Relaxed structures from a DFT study of these cases:
- (1-ethyl-1,4-cyclohexadiene)(ethylbenzene)ruthenium adsorbed on a full inhibitor layer of (dimethylamino)trimethylsilane (bound by SiMe3(NMe2) + H* → SiC3H9* + C2H7N; 2.8 per nm²), less one molecule per cell, on amorphous SiO2 with 4.1 OH per nm²
- the reaction O-H* + Ru(PhEt)(Et-chd) → O-Ru(PhEt)(Et-chd·H)* (Ru(PhEt)(Et-chd) = (1-ethyl-1,4-cyclohexadiene)(ethylbenzene)ruthenium) at a full inhibitor layer of (dimethylamino)trimethylsilane (bound by SiMe3(NMe2) + H* → SiC3H9* + C2H7N; 2.8 per nm²), less one molecule per cell, on amorphous SiO2 with 4.1 OH per nm²
- the reaction Ru(PhEt)(Et-chd) → Ru(PhEt)* + Et-chd (Ru(PhEt)(Et-chd) = (1-ethyl-1,4-cyclohexadiene)(ethylbenzene)ruthenium) at a full inhibitor layer of (dimethylamino)trimethylsilane (bound by SiMe3(NMe2) + H* → SiC3H9* + C2H7N; 2.8 per nm²) on amorphous SiO2 with 4.1 OH per nm²
- the reaction Ru(PhEt)(Et-chd) → Ru(PhEt)* + Et-chd (Ru(PhEt)(Et-chd) = (1-ethyl-1,4-cyclohexadiene)(ethylbenzene)ruthenium) at a full inhibitor layer of (dimethylamino)trimethylsilane (bound by SiMe3(NMe2) + H* → SiC3H9* + C2H7N; 2.8 per nm²), less one molecule per cell, on amorphous SiO2 with 4.1 OH per nm²
- the reaction O-H* + Ru(PhEt)(Et-chd) → O-Ru(PhEt)(Et-chd·H)* (Ru(PhEt)(Et-chd) = (1-ethyl-1,4-cyclohexadiene)(ethylbenzene)ruthenium) at a full inhibitor layer of (dimethylamino)trimethylsilane (bound by SiMe3(NMe2) + H* → SiC3H9* + C2H7N; 2.8 per nm²) on amorphous SiO2 with 4.1 OH per nm²
- (1-ethyl-1,4-cyclohexadiene)(ethylbenzene)ruthenium adsorbed on a full inhibitor layer of (dimethylamino)trimethylsilane (bound by SiMe3(NMe2) + H* → SiC3H9* + C2H7N; 2.8 per nm²) on amorphous SiO2 with 4.1 OH per nm²

They can include metastable forms and reference structures, such as a clean host or a free molecule. Learned potentials proposed many of the starting structures, and made any amorphous part.

A slab (C28H66O60RuSi33), relaxed in r2SCAN+rVV10 with the first 34 atoms held:
188
Lattice="12.0481 0 0 -0.1842 12.0409 0 0 0 32.5" pbc="T T F"
H 6.495 8.504 6
H 1.397 2.37 6.221
H 5.891 4.253 6.189
H 11.44 11.547 6.236
O 0.269 11.591 6.618
O 0.771 2.226 6.933
O 8.161 3.645 7.092
H 10.633 4.226 7.212
Si 6.606 3.958 7.436
Si 6.571 8.685 7.449
Si 0.771 0.764 7.654
O 7.192 10.182 7.744
H 2.94 4.14 7.884
Si 9.444 3.98 8.027
O 5.941 2.668 8.148
O 7.549 7.546 8.092
O 5.076 8.57 8.086
O 2.237 0.405 8.21
O 6.488 5.182 8.481
O 9.145 0.083 8.704
O 11.695 0.874 8.784
O 9.067 5.368 8.81
O 3.884 10.753 8.875
O 9.703 2.679 8.951
Si 7.654 6.183 8.968
Si 7.948 10.878 9.001
Si 3.326 0.06 9.347
Si 10.2 1.178 9.301
Si 4.285 9.267 9.312
O 8.806 9.659 9.647
O 2.968 8.441 9.835
O 6.863 11.426 10.101
O 5.329 9.28 10.562
O 2.308 11.819 10.685
Si 3.008 4.299 9.327
O 3.028 5.896 9.45
O 4.471 1.161 9.662
Si 5.355 2.517 9.657
O 4.37 3.741 9.99
O 1.791 3.607 10.146
O 7.297 6.459 10.513
Si 2.854 7.017 10.568
O 6.54 2.642 10.761
O 10.331 1.102 10.909
Si 9.207 9.495 11.217
O 1.408 6.763 11.262
O 10.674 10.057 11.522
O 11.743 3.257 11.572
O 4.141 7.029 11.575
Si 1.311 3.313 11.669
O 9.023 7.974 11.701
Si 7.103 11.483 11.721
O 9.037 3.186 11.759
Si 10.444 2.369 11.931
Si 7.693 7.079 11.937
Si 4.985 8.391 11.911
Si 7.593 2.468 11.975
Si 1.997 0.293 12.127
O 7.893 0.885 12.075
O 8.185 10.37 12.098
O 1.993 1.927 12.203
O 0.303 11.865 12.379
O 6.423 7.952 12.523
O 1.73 4.569 12.639
Si 1.181 6.106 12.737
Si 11.379 10.671 12.843
O 5.898 11.235 12.779
O 4.016 9.243 12.876
O 8.031 5.949 13.023
O 2.737 11.595 13.239
O 10.67 1.876 13.442
O 7.044 2.88 13.446
O 11.73 6.08 13.357
O 0.207 9.422 13.393
O 1.934 7.208 13.678
Si 3.363 10.269 13.941
O 10.33 11.34 13.908
Si 1.134 8.483 14.337
Si 5.907 11.339 14.425
Si 10.178 0.79 14.534
Si 8.36 6.131 14.611
O 6.048 0.863 14.813
H 1.761 1.218 14.795
O 8.622 1.155 14.838
Si 7.221 1.965 14.791
H 4.155 3.33 14.773
H 4.964 4.902 14.836
O 9.731 6.995 14.761
H 6.665 7.57 14.764
Si 11.264 6.513 14.876
O 2.301 9.462 14.862
O 4.504 10.746 14.959
O 7.097 10.541 15.138
O 7.114 6.909 15.303
C 4.463 4.14 15.439
O 8.679 4.758 15.359
O 0.115 7.795 15.387
H 1.296 2.688 15.642
H 7.99 4.165 15.712
C 1.606 1.648 15.785
O 10.926 0.959 15.939
H 3.554 4.589 15.852
O 11.504 5.312 15.906
H -0.049 10.401 15.968
O 6.972 2.912 16.083
H 9.413 8.849 16.186
H 2.573 1.646 16.29
H 9.881 10.525 16.469
Si 0.313 0.708 16.734
H 1.502 10.697 16.74
Si 5.573 3.534 16.801
C 9.229 9.722 16.812
Si 7.475 10.29 16.76
C 0.438 10.918 16.794
H 6.417 8.069 17.115
H 4.557 1.305 17.246
H 5.247 9.385 17.286
H 8.215 0.61 17.399
H 10.259 2.959 17.351
H 6.676 5.683 17.366
C 6.275 9.08 17.491
H 1.541 4.025 17.64
Si 11.381 5.178 17.56
H 6.504 0.246 17.682
H 0.05 10.489 17.722
C 7.33 11.88 17.724
C 4.758 2.208 17.826
H 9.521 9.479 17.838
H 9.156 4.235 17.857
C 6.143 4.906 17.915
H 9.745 6.998 17.914
H 2.259 8.912 17.86
C 10.165 3.839 17.988
H 1.682 5.755 17.952
H 11.393 7.629 18.011
H 3.807 2.58 18.22
C 1.076 4.867 18.158
H 2.854 11.331 18.226
C 10.755 6.781 18.273
H 5.281 5.38 18.394
C 0.197 1.291 18.496
H 0.287 2.367 18.624
H 6.39 9.058 18.578
H 5.387 1.936 18.676
H 6.794 4.525 18.706
C 2.924 9.2 18.666
H 7.542 11.656 18.775
H 11.298 0.975 18.941
C 3.227 10.56 18.887
H 10.272 3.525 19.029
H 1.001 0.808 19.063
H 1.119 4.673 19.233
H 10.709 6.715 19.363
H 3.123 7.188 19.427
C 3.417 8.222 19.553
H 11.85 8.959 19.979
C 4.097 10.911 19.958
H 4.317 11.957 20.127
H 11.577 11.374 20.496
H 0.896 6.808 20.553
C 4.266 8.581 20.637
Ru 2.378 9.753 20.794
C 4.651 9.935 20.817
C 0.258 9.385 20.868
H 4.658 7.817 21.298
C -0.138 10.767 21.338
H 6.188 0.354 21.534
C 0.915 7.043 21.622
H 6.603 9.991 21.638
H 1.693 0.233 21.721
C 0.911 8.535 21.799
C 1.215 11.235 21.831
H 10.828 6.777 21.92
C 5.593 10.296 21.936
H 1.845 6.622 22.022
H 11.111 10.785 22.1
H 11.773 5.303 22.181
C 11.768 6.386 22.317
C 5.607 11.765 22.333
H 4.786 0.078 22.572
H 5.339 9.679 22.803
C 1.867 10.394 22.771
C 1.142 9.129 23.178
H 6.236 11.916 23.21
H 11.781 6.587 23.391
H 2.669 10.778 23.394
H 1.803 8.479 23.757
H 0.226 9.288 23.775

A slab (C28H66O60RuSi33), relaxed in r2SCAN+rVV10 with the first 34 atoms held:
188
Lattice="12.0481 0 0 -0.1842 12.0409 0 0 0 32.5" pbc="T T F"
H 6.495 8.504 6
H 1.397 2.37 6.221
H 5.891 4.253 6.189
H 11.44 11.547 6.236
O 0.269 11.591 6.618
O 0.771 2.226 6.933
O 8.161 3.645 7.092
H 10.633 4.226 7.212
Si 6.606 3.958 7.436
Si 6.571 8.685 7.449
Si 0.771 0.764 7.654
O 7.192 10.182 7.744
H 2.94 4.14 7.884
Si 9.444 3.98 8.027
O 5.941 2.668 8.148
O 7.549 7.546 8.092
O 5.076 8.57 8.086
O 2.237 0.405 8.21
O 6.488 5.182 8.481
O 9.145 0.083 8.704
O 11.695 0.874 8.784
O 9.067 5.368 8.81
O 3.884 10.753 8.875
O 9.703 2.679 8.951
Si 7.654 6.183 8.968
Si 7.948 10.878 9.001
Si 3.326 0.06 9.347
Si 10.2 1.178 9.301
Si 4.285 9.267 9.312
O 8.806 9.659 9.647
O 2.968 8.441 9.835
O 6.863 11.426 10.101
O 5.329 9.28 10.562
O 2.308 11.819 10.685
Si 3.006 4.299 9.329
O 3.021 5.895 9.455
O 4.472 1.162 9.662
Si 5.356 2.518 9.658
O 4.37 3.742 9.99
O 1.791 3.606 10.151
O 7.3 6.459 10.514
Si 2.854 7.019 10.572
O 6.542 2.645 10.763
O 10.333 1.1 10.909
Si 9.212 9.492 11.214
O 1.413 6.774 11.277
O 10.681 10.056 11.507
O 11.746 3.254 11.581
O 4.144 7.028 11.574
Si 1.314 3.316 11.676
O 9.024 7.973 11.704
Si 7.109 11.478 11.719
O 9.042 3.18 11.769
Si 10.45 2.361 11.937
Si 7.693 7.078 11.94
Si 4.983 8.392 11.912
Si 7.595 2.465 11.976
Si 2.001 0.299 12.126
O 7.892 0.881 12.07
O 8.196 10.37 12.098
O 1.999 1.932 12.212
O 0.306 11.87 12.375
O 6.423 7.955 12.524
O 1.732 4.573 12.644
Si 1.185 6.112 12.75
Si 11.39 10.665 12.827
O 5.908 11.218 12.779
O 4.008 9.235 12.88
O 8.022 5.95 13.032
O 2.749 11.596 13.226
O 10.683 1.856 13.444
O 7.046 2.867 13.449
O 11.732 6.087 13.363
O 0.231 9.418 13.354
O 1.94 7.209 13.698
Si 3.359 10.271 13.941
O 10.342 11.314 13.905
Si 1.136 8.494 14.334
Si 5.915 11.318 14.422
Si 10.19 0.765 14.531
Si 8.35 6.136 14.622
H 4.893 4.688 14.729
H 6.651 7.562 14.718
O 6.069 0.838 14.819
O 8.632 1.13 14.819
Si 7.237 1.946 14.788
H 4.151 3.083 14.774
O 9.728 6.985 14.767
Si 11.266 6.529 14.881
O 2.285 9.491 14.871
H 1.894 0.721 15.014
O 4.505 10.741 14.952
O 7.09 10.496 15.146
O 7.105 6.939 15.297
C 4.424 3.948 15.384
O 8.663 4.769 15.384
O 0.095 7.83 15.373
H 1.461 2.318 15.612
H 7.984 4.164 15.732
H 3.498 4.382 15.77
O 10.925 0.927 15.941
C 1.673 1.29 15.919
O 11.558 5.352 15.925
H 11.859 10.28 15.966
O 6.992 2.886 16.086
H 9.666 9.463 16.206
H 2.582 1.291 16.523
Si 0.231 0.537 16.82
Si 5.563 3.475 16.777
Si 7.37 10.208 16.778
H 8.713 8.143 16.876
C 0.16 10.728 16.896
H 5.758 8.339 16.992
C 8.918 9.209 16.959
H 1.182 10.395 17.074
H 6.563 5.703 17.224
H 8.677 0.319 17.339
H 4.692 1.21 17.341
H 1.53 3.59 17.414
H 4.982 9.878 17.387
H 10.171 3.218 17.537
C 5.904 9.301 17.488
H 6.934 0.457 17.574
Si 11.666 5.199 17.575
H 2.067 5.253 17.679
H 11.58 10.33 17.695
C 7.602 11.825 17.677
C 6.059 4.934 17.811
C 4.836 2.155 17.869
H 9.352 9.402 17.944
C 1.31 4.512 17.953
H 9.32 4.685 18.007
C 10.252 4.129 18.133
H 0.327 7.519 18.07
H 3.862 2.481 18.248
H 10.62 7.385 18.164
H 5.171 5.392 18.253
C 11.556 6.872 18.392
C 0.054 1.171 18.556
H 0.04 2.255 18.638
H 6.714 4.628 18.631
H 6.068 9.1 18.552
H 5.48 1.974 18.732
H 2.627 9.24 18.674
H 7.727 11.613 18.743
H 11.186 0.784 19.011
H 1.423 4.312 19.023
H 0.894 0.795 19.148
H 10.341 3.848 19.186
H 4.403 10.807 19.435
H 11.619 6.754 19.479
C 2.424 9.928 19.486
H 4.192 7.054 19.809
H 0.434 9.16 19.834
H 3.774 4.577 19.93
C 3.445 10.796 19.936
H 2.471 6.724 19.981
H 6.045 0.272 20.115
C 1.179 9.879 20.149
C 3.435 6.661 20.498
C 3.75 5.198 20.829
C 3.192 11.684 21.027
H 4.194 1.602 21.101
C 5.859 0.243 21.189
C 0.918 10.745 21.247
H 4.722 5.11 21.32
C 4.419 0.612 21.52
H 2.997 4.788 21.505
H 5.91 11.277 21.54
C 1.917 11.664 21.642
H 6.55 0.943 21.659
C 3.393 7.502 21.744
Ru 2.754 9.565 21.693
H -0.044 10.73 21.744
H 5.522 7.802 21.818
H 1.27 7.216 22.112
H 1.921 0.28 22.486
C 2.193 7.646 22.492
C 4.679 7.754 22.513
H 4.303 0.714 22.604
C 4.365 9.129 23.061
H 5.152 9.869 23.16
H 4.92 6.993 23.277
C 3.158 9.271 23.791
C 2.306 8.03 23.951
H 1.326 8.29 24.353
H 3.005 10.125 24.442
H 2.74 7.253 24.605

A slab (C28H66O60RuSi33), relaxed in r2SCAN+rVV10 with the first 34 atoms held:
188
Lattice="12.0481 0 0 -0.1842 12.0409 0 0 0 32.5" pbc="T T F"
H 6.495 8.504 6
H 1.397 2.37 6.221
H 5.891 4.253 6.189
H 11.44 11.547 6.236
O 0.269 11.591 6.618
O 0.771 2.226 6.933
O 8.161 3.645 7.092
H 10.633 4.226 7.212
Si 6.606 3.958 7.436
Si 6.571 8.685 7.449
Si 0.771 0.764 7.654
O 7.192 10.182 7.744
H 2.94 4.14 7.884
Si 9.444 3.98 8.027
O 5.941 2.668 8.148
O 7.549 7.546 8.092
O 5.076 8.57 8.086
O 2.237 0.405 8.21
O 6.488 5.182 8.481
O 9.145 0.083 8.704
O 11.695 0.874 8.784
O 9.067 5.368 8.81
O 3.884 10.753 8.875
O 9.703 2.679 8.951
Si 7.654 6.183 8.968
Si 7.948 10.878 9.001
Si 3.326 0.06 9.347
Si 10.2 1.178 9.301
Si 4.285 9.267 9.312
O 8.806 9.659 9.647
O 2.968 8.441 9.835
O 6.863 11.426 10.101
O 5.329 9.28 10.562
O 2.308 11.819 10.685
Si 3.008 4.299 9.329
O 3.025 5.895 9.453
O 4.472 1.161 9.663
Si 5.357 2.517 9.658
O 4.372 3.741 9.989
O 1.794 3.606 10.153
O 7.298 6.457 10.514
Si 2.856 7.018 10.571
O 6.544 2.642 10.762
O 10.334 1.097 10.909
Si 9.213 9.49 11.213
O 1.414 6.772 11.273
O 10.683 10.049 11.51
O 11.747 3.252 11.58
O 4.145 7.029 11.574
Si 1.315 3.316 11.678
O 9.024 7.97 11.7
Si 7.11 11.477 11.719
O 9.046 3.177 11.768
Si 10.453 2.357 11.939
Si 7.692 7.079 11.939
Si 4.983 8.393 11.913
Si 7.599 2.463 11.975
Si 1.999 0.297 12.126
O 7.894 0.879 12.073
O 8.198 10.369 12.097
O 1.997 1.929 12.214
O 0.306 11.864 12.377
O 6.425 7.959 12.521
O 1.73 4.574 12.646
Si 1.184 6.113 12.747
Si 11.389 10.66 12.831
O 5.911 11.215 12.781
O 4.009 9.232 12.886
O 8.017 5.954 13.036
O 2.748 11.591 13.222
O 10.687 1.852 13.446
O 7.056 2.869 13.448
O 11.729 6.094 13.353
O 0.224 9.413 13.369
O 1.941 7.209 13.696
Si 3.357 10.27 13.943
O 10.34 11.311 13.906
Si 1.136 8.488 14.342
Si 5.917 11.319 14.424
Si 10.199 0.763 14.538
Si 8.341 6.161 14.624
H 4.163 3.144 14.732
H 4.926 4.74 14.697
H 6.657 7.608 14.709
O 6.079 0.84 14.817
O 8.645 1.137 14.833
Si 7.247 1.949 14.788
O 9.725 7.004 14.758
Si 11.257 6.525 14.872
O 2.282 9.491 14.877
H 1.871 0.591 15.041
O 4.502 10.751 14.95
O 7.086 10.497 15.157
C 4.445 4.003 15.347
O 7.097 6.975 15.288
O 8.647 4.805 15.404
O 0.103 7.809 15.38
H 1.599 2.183 15.732
H 7.971 4.182 15.726
H 3.523 4.449 15.73
O 10.947 0.913 15.944
O 11.523 5.328 15.898
C 1.711 1.125 15.978
H 11.732 10.19 16.03
O 6.995 2.9 16.076
H 9.615 9.376 16.253
H 2.617 1.002 16.574
Si 5.563 3.507 16.747
Si 7.343 10.214 16.796
Si 0.214 0.454 16.851
H 8.602 8.11 16.937
C 0.061 10.642 16.946
C 8.854 9.167 17.005
H 5.723 8.362 17.065
H 1.075 10.276 17.112
H 4.703 1.239 17.241
H 6.538 5.74 17.228
H 4.934 9.927 17.283
H 8.7 0.302 17.359
H 10.208 3.077 17.447
H 1.525 3.608 17.379
Si 11.598 5.133 17.545
C 5.842 9.36 17.493
H 6.959 0.49 17.564
H 1.999 5.283 17.696
C 7.606 11.834 17.685
C 4.812 2.171 17.799
C 6.063 4.945 17.805
H 11.486 10.278 17.764
C 1.264 4.509 17.937
H 9.277 4.488 17.94
H 9.289 9.356 17.989
H 3.821 2.473 18.149
C 10.235 3.98 18.061
H 0.102 7.49 18.066
H 10.412 7.227 18.179
H 5.176 5.371 18.283
H 2.972 9.5 18.346
C 11.386 6.781 18.391
C 0.052 1.101 18.585
H 6.743 4.629 18.6
H 5.926 9.252 18.579
H 5.432 1.98 18.678
H 0.153 2.18 18.672
H 7.707 11.624 18.754
H 11.138 0.813 19.018
H 1.361 4.286 19.003
H 10.335 3.682 19.108
H 4.359 11.443 19.05
H 0.837 0.635 19.192
C 2.741 10.032 19.261
H 3.685 6.765 19.396
H 11.466 6.656 19.475
C 3.514 11.138 19.657
H 1.063 8.751 19.796
H 3.439 4.37 20.031
C 1.652 9.613 20.081
H 6.095 0.462 20.219
H 5.863 7.579 20.331
C 3.38 6.52 20.421
H 2.287 6.588 20.449
H 3.975 1.804 20.737
H 4.907 5.008 20.772
C 3.818 5.09 20.761
C 3.269 11.794 20.894
C 5.79 0.753 21.225
C 4.28 0.934 21.333
C 5.488 7.718 21.349
Ru 3.462 9.605 21.332
H 6.274 9.833 21.301
C 1.32 10.336 21.252
C 3.985 7.509 21.376
H 6.305 1.684 21.469
H 3.452 4.802 21.749
C 5.532 9.176 21.745
C 2.136 11.398 21.673
H 0.483 10.018 21.862
H 5.953 12.021 21.911
H 6.063 7.042 22.007
H 4.018 1.172 22.368
C 3.336 7.871 22.588
H 1.917 11.923 22.595
H 2.341 7.489 22.798
C 4.881 9.531 22.952
H 5.108 10.466 23.452
C 4.194 8.414 23.71
H 4.879 7.678 24.168
H 3.569 8.821 24.506

A slab (C12H44O60Si33), relaxed in r2SCAN+rVV10 with the first 34 atoms held:
149
Lattice="12.0481 0 0 -0.1842 12.0409 0 0 0 27.5" pbc="T T F"
H 6.495 8.504 6
H 1.397 2.37 6.221
H 5.891 4.253 6.189
H 11.44 11.547 6.235
O 0.269 11.591 6.618
O 0.771 2.226 6.933
O 8.161 3.645 7.092
H 10.633 4.226 7.212
Si 6.606 3.958 7.436
Si 6.571 8.685 7.449
Si 0.771 0.764 7.654
O 7.192 10.182 7.743
H 2.94 4.14 7.884
Si 9.444 3.98 8.027
O 5.941 2.668 8.148
O 7.549 7.546 8.092
O 5.076 8.57 8.086
O 2.237 0.405 8.21
O 6.488 5.182 8.481
O 9.145 0.083 8.704
O 11.695 0.874 8.784
O 9.067 5.368 8.81
O 3.884 10.753 8.875
O 9.703 2.679 8.951
Si 7.654 6.183 8.968
Si 7.948 10.878 9
Si 3.326 0.06 9.347
Si 10.2 1.178 9.301
Si 4.285 9.267 9.312
O 8.806 9.659 9.647
O 2.968 8.441 9.835
O 6.863 11.426 10.101
O 5.329 9.28 10.562
O 2.308 11.819 10.685
Si 3.007 4.299 9.329
O 3.023 5.895 9.455
O 4.472 1.162 9.663
Si 5.358 2.518 9.659
O 4.372 3.742 9.989
O 1.793 3.607 10.153
O 7.298 6.458 10.514
Si 2.856 7.019 10.572
O 6.544 2.645 10.765
O 10.333 1.096 10.909
Si 9.211 9.49 11.213
O 1.414 6.774 11.277
O 10.683 10.049 11.502
O 11.746 3.25 11.581
O 4.145 7.029 11.574
Si 1.314 3.316 11.677
O 9.021 7.971 11.704
Si 7.109 11.477 11.719
O 9.048 3.175 11.771
Si 10.454 2.354 11.94
Si 7.688 7.079 11.941
Si 4.981 8.395 11.913
Si 7.599 2.464 11.978
Si 2.001 0.298 12.126
O 7.891 0.88 12.074
O 8.198 10.371 12.097
O 1.998 1.93 12.213
O 0.306 11.866 12.372
O 6.422 7.962 12.523
O 1.727 4.574 12.647
Si 1.183 6.113 12.749
Si 11.393 10.657 12.822
O 5.906 11.215 12.776
O 4.003 9.236 12.881
O 8.006 5.952 13.037
O 2.749 11.598 13.227
O 0.235 9.411 13.347
O 10.691 1.845 13.446
O 11.727 6.097 13.353
O 7.061 2.87 13.453
O 1.94 7.205 13.702
Si 3.357 10.273 13.943
O 10.344 11.301 13.902
Si 1.137 8.492 14.334
Si 5.916 11.32 14.419
Si 10.201 0.751 14.532
Si 8.335 6.151 14.626
H 4.881 4.643 14.744
H 6.655 7.601 14.735
O 6.076 0.842 14.809
O 8.647 1.127 14.827
Si 7.251 1.944 14.789
H 4.137 3.039 14.802
O 9.716 6.998 14.753
Si 11.253 6.536 14.869
O 2.28 9.494 14.873
H 1.856 0.727 14.977
O 4.506 10.744 14.951
O 7.095 10.509 15.144
O 7.093 6.958 15.304
C 4.417 3.907 15.406
O 8.646 4.792 15.4
O 0.09 7.83 15.37
H 1.509 2.303 15.671
H 7.969 4.176 15.735
H 3.496 4.345 15.798
O 10.949 0.889 15.941
C 1.692 1.254 15.917
O 11.53 5.349 15.905
O 7.004 2.881 16.088
H -0.103 10.201 16.091
H 9.678 9.492 16.184
H 2.622 1.19 16.485
Si 0.251 0.521 16.832
Si 5.567 3.437 16.79
H 8.709 8.171 16.826
Si 7.397 10.25 16.778
C 8.931 9.23 16.935
H 5.692 8.464 16.978
C 0.193 10.717 17.004
H 1.211 10.408 17.248
H 4.721 1.161 17.294
H 6.443 5.716 17.252
H 8.791 0.307 17.37
H 1.565 3.684 17.41
H 7.049 0.547 17.492
H 10.226 3.112 17.451
C 5.928 9.379 17.525
H 5.037 10.009 17.535
Si 11.609 5.178 17.555
H 1.996 5.38 17.641
C 7.668 11.871 17.659
C 6.041 4.89 17.842
H 11.58 10.359 17.796
C 4.866 2.085 17.858
H 9.297 4.522 17.946
C 1.293 4.597 17.94
H 9.371 9.392 17.922
C 10.255 4.012 18.069
H 0.068 7.549 18.109
H 10.38 7.247 18.155
H 3.898 2.395 18.261
H 5.162 5.261 18.375
C 11.355 6.82 18.396
C 0.075 1.206 18.552
H 0.169 2.286 18.617
H 6.783 4.6 18.59
H 6.156 9.097 18.557
H 5.524 1.869 18.703
H 7.709 11.674 18.735
H 11.159 0.922 18.982
H 1.43 4.422 19.01
H 10.35 3.712 19.115
H 0.857 0.763 19.177
H 11.4 6.692 19.481

A slab (C12H44O60Si33), relaxed in r2SCAN+rVV10 with the first 34 atoms held:
149
Lattice="12.0481 0 0 -0.1842 12.0409 0 0 0 27.5" pbc="T T F"
H 6.495 8.504 6
H 1.397 2.37 6.221
H 5.891 4.253 6.189
H 11.44 11.547 6.235
O 0.269 11.591 6.618
O 0.771 2.226 6.933
O 8.161 3.645 7.092
H 10.633 4.226 7.212
Si 6.606 3.958 7.436
Si 6.571 8.685 7.449
Si 0.771 0.764 7.654
O 7.192 10.182 7.743
H 2.94 4.14 7.884
Si 9.444 3.98 8.027
O 5.941 2.668 8.148
O 7.549 7.546 8.092
O 5.076 8.57 8.086
O 2.237 0.405 8.21
O 6.488 5.182 8.481
O 9.145 0.083 8.704
O 11.695 0.874 8.784
O 9.067 5.368 8.81
O 3.884 10.753 8.875
O 9.703 2.679 8.951
Si 7.654 6.183 8.968
Si 7.948 10.878 9
Si 3.326 0.06 9.347
Si 10.2 1.178 9.301
Si 4.285 9.267 9.312
O 8.806 9.659 9.647
O 2.968 8.441 9.835
O 6.863 11.426 10.101
O 5.329 9.28 10.562
O 2.308 11.819 10.685
Si 3.006 4.299 9.329
O 3.02 5.895 9.456
O 4.472 1.162 9.663
Si 5.357 2.518 9.658
O 4.371 3.742 9.989
O 1.792 3.605 10.153
O 7.299 6.458 10.515
Si 2.855 7.019 10.573
O 6.544 2.646 10.762
O 10.333 1.096 10.909
Si 9.212 9.49 11.213
O 1.413 6.776 11.278
O 10.684 10.049 11.502
O 11.747 3.25 11.583
O 4.144 7.029 11.575
Si 1.314 3.315 11.677
O 9.022 7.971 11.704
Si 7.109 11.478 11.718
O 9.048 3.176 11.77
Si 10.454 2.354 11.94
Si 7.689 7.08 11.942
Si 4.981 8.394 11.912
Si 7.598 2.466 11.975
Si 2.001 0.298 12.127
O 7.89 0.881 12.072
O 8.199 10.372 12.097
O 1.999 1.93 12.214
O 0.307 11.866 12.374
O 6.422 7.961 12.524
O 1.729 4.573 12.646
Si 1.184 6.113 12.75
Si 11.393 10.658 12.822
O 5.906 11.216 12.775
O 4.004 9.236 12.879
O 8.009 5.955 13.039
O 2.749 11.599 13.23
O 0.235 9.412 13.35
O 10.69 1.845 13.447
O 7.055 2.873 13.448
O 11.729 6.094 13.359
O 1.941 7.205 13.702
Si 3.359 10.273 13.942
O 10.341 11.302 13.899
Si 1.138 8.492 14.334
Si 5.915 11.324 14.418
Si 10.193 0.75 14.53
Si 8.338 6.15 14.628
H 6.654 7.594 14.74
O 6.068 0.846 14.805
O 8.639 1.13 14.821
Si 7.244 1.948 14.784
H 4.14 3.069 14.787
H 4.885 4.673 14.755
O 9.719 6.997 14.759
Si 11.256 6.536 14.875
O 2.282 9.493 14.872
H 1.894 0.746 15.014
O 4.51 10.741 14.951
O 7.1 10.519 15.142
O 7.098 6.956 15.31
C 4.417 3.928 15.405
O 8.649 4.788 15.398
O 0.092 7.832 15.372
H 1.419 2.338 15.595
H 7.97 4.175 15.733
H 3.493 4.362 15.797
O 10.931 0.885 15.943
C 1.663 1.32 15.913
O 11.534 5.353 15.915
O 6.997 2.885 16.083
H -0.082 10.228 16.093
H 9.701 9.541 16.18
H 2.575 1.357 16.509
Si 0.243 0.548 16.831
Si 5.562 3.442 16.786
H 8.751 8.2 16.807
Si 7.408 10.262 16.775
C 8.956 9.262 16.926
H 5.742 8.439 17.005
C 0.233 10.747 16.998
H 1.265 10.459 17.207
H 4.693 1.166 17.291
H 6.449 5.711 17.261
H 8.762 0.345 17.358
H 1.539 3.667 17.414
H 7.016 0.541 17.507
H 10.183 3.15 17.471
C 5.952 9.375 17.527
H 5.047 9.985 17.509
Si 11.608 5.19 17.566
H 1.999 5.351 17.677
C 7.656 11.885 17.658
C 6.042 4.886 17.848
H 11.654 10.372 17.809
C 4.851 2.09 17.851
H 9.393 9.421 17.915
C 1.279 4.576 17.957
H 9.283 4.583 17.951
C 10.228 4.053 18.083
H 0.102 7.557 18.099
H 10.411 7.279 18.161
H 3.886 2.412 18.254
H 5.163 5.261 18.38
C 11.382 6.841 18.397
C 0.044 1.22 18.553
H 0.076 2.303 18.622
H 6.78 4.59 18.597
H 6.173 9.128 18.569
H 5.504 1.87 18.698
H 7.718 11.684 18.732
H 11.148 0.88 18.986
H 1.404 4.38 19.025
H 10.311 3.759 19.131
H 0.852 0.82 19.174
H 11.433 6.718 19.483
